Relaxed structures from a DFT study of interstitial H in amorphous In-Ga-Zn oxide (In:Ga:Zn = 10:1:1)

They can include metastable forms and reference structures, such as a clean host or a free molecule. Learned potentials proposed many of the starting structures, and made any amorphous part.

A periodic cell (Ga6HIn60O105Zn6, charge -1), relaxed in HSE06:
178
Lattice="13.3139 0 0 0 13.3139 0 0 0 13.3139" pbc="T T T"
O 12.455 2.169 0.012
O 2.389 4.84 0.105
Zn 10.834 5.634 0.149
O 1.849 7.719 0.06
In 13.033 7.796 0.105
In 6.315 3.327 0.231
O 8.678 10.683 0.163
In 6.279 6.692 0.261
O 1.877 2.365 0.532
In 6.8 9.618 0.63
O 12.735 5.62 0.711
In 10.301 9.585 0.664
O 6.183 11.596 0.913
O 4.928 8.49 0.99
In 2.966 9.566 0.975
In 13.036 11.431 1.037
In 8.158 12.595 0.972
O 10.004 0.205 1.076
O 4.665 2.322 1.058
O 4.869 5.484 1.208
In 0.464 1.141 1.323
In 2.992 6.456 1.388
O 9.632 3.142 1.605
Ga 8.508 4.692 1.653
O 10.028 5.763 1.914
O 1.364 10.637 1.885
In 2.935 3.438 2
O 11.402 10.787 2.149
O 6.992 3.609 2.25
O 7.441 6.242 2.273
O 12.766 7.96 2.307
O 6.914 0.447 2.351
O 12.825 13.097 2.418
O 2.738 8.165 2.611
O 9.551 9.012 2.554
In 5.199 12.215 2.586
O 2.176 5.214 2.842
O 3.784 10.67 2.765
In 11.907 5.817 2.917
O 6.763 9.247 2.854
In 5.646 2.044 2.979
In 10.78 12.743 2.957
O 4.165 0.543 3.223
O 12.034 3.59 3.228
In 5.85 5.235 3.228
O 1.541 2.017 3.302
Ga 10.301 2.883 3.289
In 4.801 8.674 3.33
O 8.823 11.883 3.288
In 8.705 7.336 3.401
O 4.367 3.663 3.523
In 11.423 9.13 3.498
Ga 2.067 10.872 3.574
In 1.087 7.761 3.817
O 9.945 1.209 3.992
O 4.642 6.706 4.018
O 10.629 7.094 4.186
In 7.813 0.165 4.305
Ga 2.726 0.897 4.26
In 7.877 10.287 4.279
O 6.273 11.851 4.392
O 13.183 6.212 4.467
O 1.881 12.52 4.462
In 0.142 3.092 4.646
O 9.525 3.995 4.558
O 1.071 9.744 4.67
O 6.665 1.899 4.832
In 3.208 5.311 4.753
O 11.475 12.439 4.95
O 6.845 5.255 5.067
O 8.369 8.44 5.23
O 4.436 9.616 5.198
Zn 7.723 3.569 5.278
O 1.588 4.226 5.538
O 2.171 7.078 5.499
O 11.52 9.484 5.51
In 0.085 12.731 5.464
O 3.328 1.563 5.827
O 13.009 1.418 5.893
In 10.505 0.632 6.086
Ga 10.532 4.2 6.132
In 10.614 7.68 6.188
In 5.307 11.267 6.19
O 8.612 13.16 6.2
O 12.349 4.031 6.319
O 4.273 4.178 6.337
In 5.303 1.933 6.523
In 0.468 5.827 6.528
In 3.288 8.55 6.513
O 7.257 10.532 6.624
In 13.216 9.584 6.723
Zn 2.645 3.161 6.786
O 9.964 2.596 6.896
In 5.821 5.424 6.906
O 10.044 5.771 6.887
O 12.613 7.534 7.116
O 5.766 13.156 7.138
O 6.897 3.329 7.158
O 0.32 11.654 7.244
In 7.524 8.567 7.267
O 4.578 7.211 7.392
O 1.722 9.269 7.67
O 4.199 10.578 7.834
In 12.598 2.215 7.883
O 7.275 6.544 7.921
O 9.532 8.315 7.938
In 7.77 12.336 7.894
O 11.341 0.373 7.991
O 2.055 5.855 7.999
O 1.289 2.954 8.158
In 8.471 2.739 8.367
In 2.216 11.159 8.44
O 2.787 13.127 8.448
O 4.478 1.915 8.518
In 9.209 6.237 8.73
Zn 12.805 12.543 8.814
O 12.811 5.494 8.925
Ga 3.489 6.641 8.86
O 12.087 9.557 8.974
Zn 10.15 9.829 9.054
In 4.791 13.131 9.108
O 8.41 0.82 9.174
H 11.653 2.993 9.183
O 4.968 5.374 9.186
O 9.237 11.535 9.216
In 12.482 7.498 9.295
O 6.76 8.819 9.265
In 2.175 1.546 9.44
O 9.496 4.232 9.447
O 6.507 11.827 9.505
O 0.119 0.973 9.606
In 1.323 4.667 9.586
In 5.156 10.038 9.749
Zn 10.245 13.275 9.712
In 5.049 3.356 9.819
O 3.837 8.326 9.866
In 6.18 6.953 9.96
O 7.118 3.138 10.092
O 10.727 6.696 10.216
O 1.119 11.201 10.228
In 11.483 4.52 10.303
O 2.938 3.511 10.351
O 4.031 11.645 10.534
O 11.833 12.172 10.528
O 2.467 6.266 10.59
O 8.067 6.296 10.648
In 12.666 10.284 10.912
In 7.411 1.154 10.997
O 9.647 9.545 10.979
In 8.105 10.952 11.037
O 5.343 0.763 11.101
O 0.156 8.224 11.097
O 0.034 4.082 11.171
O 10.597 1.217 11.33
In 2.292 8.284 11.313
O 2.292 0.852 11.354
In 8.413 4.278 11.361
In 12.612 0.671 11.517
In 9.323 7.656 11.646
In 3.667 5.071 11.823
O 5.249 6.456 11.781
O 6.247 10.213 11.781
In 2.292 12.094 11.786
O 4.946 3.391 11.979
O 7.635 12.75 12.134
O 10.386 4.302 12.155
In 5.438 12.133 12.197
O 2.601 10.087 12.371
In 3.73 1.542 12.63
O 8.039 2.384 12.581
O 12.33 9.937 13.007
O 0.43 12.852 12.972
In 0.449 3.97 13.138
O 10.859 7.652 13.125
O 7.822 7.979 13.131
In 10.194 2.013 13.228
O 7.647 4.967 13.249
O 3.767 12.803 13.254

A periodic cell (Ga6HIn60O105Zn6, charge -1), relaxed in r2SCAN:
178
Lattice="13.3139 0 0 0 13.3139 0 0 0 13.3139" pbc="T T T"
O 12.499 2.157 0.081
O 1.877 7.734 0.113
In 13.055 7.827 0.131
O 8.728 10.689 0.127
In 6.24 3.394 0.227
O 2.392 4.87 0.168
Zn 10.837 5.669 0.16
In 6.307 6.704 0.243
O 1.919 2.358 0.54
In 6.84 9.599 0.623
In 10.35 9.61 0.705
O 12.719 5.656 0.793
O 6.248 11.597 0.86
In 8.209 12.613 0.936
O 10.083 0.211 1.013
O 4.93 8.405 0.954
In 2.957 9.618 1.004
O 4.678 2.291 1.064
O 4.904 5.379 1.139
In 13.158 11.394 1.164
In 0.525 1.132 1.405
In 3.088 6.5 1.442
O 9.607 3.128 1.648
Ga 8.504 4.678 1.653
O 10 5.782 1.932
In 3.001 3.447 2.006
O 1.46 10.647 2.1
O 7.423 6.269 2.226
O 11.43 10.821 2.179
O 6.964 0.45 2.323
O 7.003 3.605 2.255
O 12.768 8.047 2.311
In 5.274 12.239 2.537
O 9.545 9.053 2.597
O 3.931 10.664 2.63
O 12.906 13.096 2.554
O 2.741 8.22 2.657
O 2.196 5.212 2.832
In 11.928 5.834 2.899
O 6.757 9.269 2.857
In 5.688 2.044 2.984
In 10.819 12.76 2.953
O 12.083 3.571 3.129
O 4.217 0.538 3.214
In 5.87 5.23 3.214
O 8.853 11.879 3.246
O 1.617 2.001 3.313
Ga 10.347 2.884 3.296
In 4.802 8.726 3.341
In 8.769 7.281 3.362
O 4.407 3.661 3.566
In 11.45 9.19 3.568
Ga 2.33 10.752 3.82
O 4.609 6.726 3.858
In 1.076 7.883 3.853
O 9.974 1.203 3.987
O 10.698 7.102 4.185
In 7.86 0.138 4.294
Ga 2.798 0.869 4.28
In 7.956 10.248 4.275
O 13.283 6.224 4.37
O 6.292 11.829 4.376
O 9.531 3.991 4.533
In 0.194 3.097 4.583
O 2.03 12.487 4.561
In 3.172 5.406 4.73
O 0.882 9.832 4.714
O 6.727 1.868 4.824
O 6.931 5.271 5.015
O 3.85 9.909 5.045
O 11.466 12.395 4.958
O 8.395 8.364 5.213
Zn 7.74 3.555 5.254
In 0.118 12.652 5.355
O 1.592 4.272 5.56
O 2.173 7.141 5.583
O 11.365 9.583 5.573
O 13.015 1.385 5.797
O 3.461 1.619 5.795
In 10.554 0.629 6.08
O 12.337 4.076 6.113
Ga 10.523 4.198 6.114
In 5.247 11.236 6.126
In 10.432 7.744 6.179
O 8.638 13.164 6.217
O 4.205 4.48 6.375
In 0.32 5.865 6.417
In 5.412 1.81 6.544
O 7.209 10.481 6.564
Zn 2.772 3.207 6.701
O 5.348 7.694 6.746
In 3.4 8.552 6.668
In 5.887 5.56 6.822
In 13.124 9.614 6.762
O 10.003 2.594 6.916
O 10.007 5.751 6.862
O 12.419 7.552 7.049
O 6.877 3.293 7.118
O 5.774 13.081 7.139
In 7.315 8.434 7.223
O 0.321 11.693 7.246
H 3.02 6.752 7.676
O 1.67 9.233 7.717
In 12.685 2.206 7.769
O 4.216 10.436 7.807
In 7.781 12.226 7.85
O 11.4 0.418 8.002
O 1.444 2.891 8.03
O 9.38 8.294 7.952
O 7.362 6.327 8.09
In 8.453 2.729 8.351
In 2.19 11.113 8.443
O 2.837 13.064 8.402
O 4.496 1.894 8.527
O 0.776 6.132 8.48
In 9.374 6.149 8.784
O 12.343 3.884 8.862
O 12.098 9.588 8.934
Zn 12.882 12.579 8.862
Zn 10.136 9.754 8.966
O 4.892 5.505 9.113
In 4.819 13.083 9.127
O 8.46 0.807 9.203
Ga 3.389 6.7 9.159
In 12.635 7.482 9.231
O 9.273 11.495 9.176
O 6.798 8.761 9.323
In 2.252 1.512 9.367
O 6.528 11.793 9.502
O 0.142 1.07 9.597
O 9.516 4.087 9.56
In 1.041 4.435 9.593
Zn 10.268 13.267 9.614
In 4.992 3.46 9.738
In 5.213 9.999 9.777
In 6.329 6.857 9.981
O 3.814 8.368 9.96
O 7.042 3.159 10.059
O 10.888 6.753 10.131
O 0.989 11.318 10.206
O 2.868 3.574 10.287
O 4.003 11.582 10.519
In 11.364 3.667 10.606
O 11.765 12.309 10.6
O 2.379 6.261 10.658
O 8.223 6.278 10.715
In 12.515 10.313 10.923
In 7.364 1.173 10.978
O 9.862 9.616 10.995
O 5.319 0.699 11.106
O 0.122 8.278 11.129
In 8.204 10.945 11.064
O 10.83 1.63 11.215
O 2.236 0.869 11.332
O 13.263 4.234 11.354
In 8.366 4.258 11.392
In 2.228 8.323 11.379
In 12.754 0.69 11.568
In 9.477 7.691 11.596
O 5.308 6.33 11.743
O 6.303 10.205 11.778
In 2.268 12.102 11.776
O 4.879 3.336 11.931
In 3.614 5.043 11.853
O 7.709 12.768 12.096
In 5.454 12.107 12.193
O 10.306 4.227 12.348
O 2.501 10.13 12.41
In 3.71 1.524 12.631
O 8.017 2.375 12.577
O 7.878 7.991 13.071
O 12.363 9.983 13.058
O 0.485 12.847 13.063
O 10.898 7.658 13.163
O 3.765 12.785 13.245
In 10.213 2.067 13.27
In 0.46 3.997 13.288
O 7.636 4.963 13.259

A periodic cell (Ga6HIn60O105Zn6, charge -1), relaxed in HSE06:
178
Lattice="13.3139 0 0 0 13.3139 0 0 0 13.3139" pbc="T T T"
O 12.51 2.207 0.117
O 1.853 7.735 0.114
In 13.039 7.842 0.141
In 6.248 3.383 0.213
O 2.392 4.868 0.152
Zn 10.842 5.685 0.172
In 6.283 6.707 0.238
O 8.713 10.689 0.168
O 1.933 2.361 0.548
In 6.829 9.612 0.619
In 10.347 9.63 0.701
O 12.722 5.67 0.802
O 4.927 8.444 0.944
O 6.236 11.611 0.862
In 8.202 12.616 0.921
O 10.057 0.225 1.032
In 2.951 9.62 1.002
O 4.692 2.292 1.054
In 13.152 11.409 1.143
O 4.888 5.425 1.155
In 0.525 1.148 1.383
In 3.055 6.489 1.428
O 9.606 3.139 1.667
Ga 8.492 4.683 1.652
O 10.002 5.775 1.94
In 3.008 3.435 2.013
O 1.451 10.66 2.073
O 6.987 3.607 2.236
O 7.429 6.26 2.248
O 11.434 10.825 2.17
O 6.976 0.429 2.336
O 12.769 8.062 2.309
O 12.882 13.11 2.482
O 2.738 8.207 2.638
O 9.561 9.035 2.575
O 3.91 10.673 2.636
In 5.289 12.218 2.564
O 2.215 5.197 2.826
In 11.928 5.834 2.91
O 6.731 9.305 2.85
In 5.699 2.034 2.975
In 10.82 12.76 2.958
O 4.229 0.528 3.207
O 12.069 3.592 3.173
In 5.857 5.23 3.211
O 1.619 2.006 3.319
Ga 10.337 2.893 3.318
In 8.786 7.282 3.349
In 4.792 8.723 3.324
O 8.875 11.864 3.305
O 4.42 3.647 3.546
In 11.442 9.186 3.547
In 1.082 7.895 3.846
Ga 2.313 10.777 3.794
O 4.62 6.736 3.875
O 9.979 1.204 3.995
O 10.696 7.101 4.186
In 7.863 0.123 4.3
Ga 2.813 0.879 4.271
In 7.941 10.238 4.272
O 13.286 6.25 4.364
O 6.294 11.824 4.395
O 2.015 12.506 4.548
In 0.197 3.108 4.595
O 9.521 3.974 4.57
In 3.162 5.429 4.726
O 0.916 9.827 4.699
O 6.717 1.839 4.819
O 6.893 5.231 5.019
O 3.883 9.898 5.046
O 11.504 12.449 4.956
O 8.394 8.367 5.189
Zn 7.723 3.532 5.274
In 0.137 12.69 5.4
O 11.399 9.571 5.544
O 1.586 4.288 5.555
O 2.171 7.151 5.576
O 13.074 1.409 5.821
O 3.488 1.627 5.786
In 10.536 0.633 6.083
O 12.339 4.09 6.12
Ga 10.527 4.193 6.137
In 5.25 11.206 6.134
In 10.441 7.749 6.173
O 8.633 13.162 6.228
O 4.176 4.54 6.377
In 0.31 5.874 6.41
In 5.427 1.761 6.556
O 7.202 10.46 6.565
Zn 2.78 3.218 6.683
In 3.404 8.547 6.65
In 13.146 9.607 6.734
In 5.871 5.58 6.806
O 5.347 7.694 6.758
O 10.003 2.587 6.933
O 10.036 5.759 6.878
O 12.426 7.572 7.046
O 6.881 3.232 7.131
In 7.31 8.423 7.227
O 0.333 11.68 7.24
O 5.769 13.049 7.152
H 2.988 6.769 7.704
O 1.683 9.253 7.681
In 12.715 2.186 7.781
O 4.218 10.427 7.814
In 7.77 12.194 7.83
O 9.367 8.293 7.922
O 11.426 0.41 7.977
O 1.465 2.882 8.038
O 7.358 6.309 8.082
In 8.46 2.723 8.371
In 2.207 11.109 8.43
O 2.856 13.052 8.413
O 4.515 1.881 8.54
O 0.72 6.109 8.482
In 9.367 6.149 8.78
O 12.351 3.824 8.892
Zn 12.904 12.568 8.86
O 12.095 9.582 8.959
Zn 10.131 9.726 8.982
O 4.89 5.501 9.127
O 9.261 11.48 9.137
In 4.83 13.072 9.144
O 8.483 0.814 9.231
Ga 3.404 6.712 9.179
In 12.619 7.485 9.231
O 6.758 8.729 9.317
In 2.271 1.505 9.36
O 6.537 11.766 9.488
Zn 10.267 13.204 9.548
O 0.164 1.048 9.607
O 9.521 4.088 9.571
In 1.037 4.427 9.591
In 5.001 3.452 9.741
In 5.201 9.984 9.784
In 6.334 6.83 9.981
O 3.791 8.382 9.984
O 7.047 3.162 10.076
O 10.858 6.799 10.111
O 1.015 11.319 10.192
O 2.874 3.591 10.274
O 4.022 11.578 10.525
In 11.367 3.66 10.629
O 11.769 12.29 10.577
O 2.38 6.268 10.661
O 8.221 6.271 10.715
In 12.569 10.315 10.913
In 7.385 1.175 10.99
O 9.753 9.609 10.981
In 8.156 10.958 11.022
O 5.356 0.683 11.104
O 0.125 8.282 11.126
O 2.296 0.865 11.309
O 10.863 1.649 11.276
In 8.373 4.26 11.399
O 13.262 4.258 11.355
In 2.218 8.319 11.395
In 12.729 0.665 11.55
In 9.441 7.698 11.605
O 5.299 6.319 11.739
In 3.608 5.035 11.836
O 6.292 10.222 11.778
In 2.286 12.106 11.762
O 4.875 3.332 11.931
O 7.721 12.759 12.09
In 5.454 12.112 12.199
O 10.302 4.246 12.35
O 2.475 10.134 12.418
In 3.718 1.522 12.638
O 8.023 2.38 12.58
O 12.353 10 13.04
O 0.473 12.861 13.027
O 10.883 7.68 13.149
O 7.838 7.989 13.073
O 3.763 12.789 13.223
In 10.232 2.081 13.304
In 0.462 4.017 13.282
O 7.619 4.963 13.259
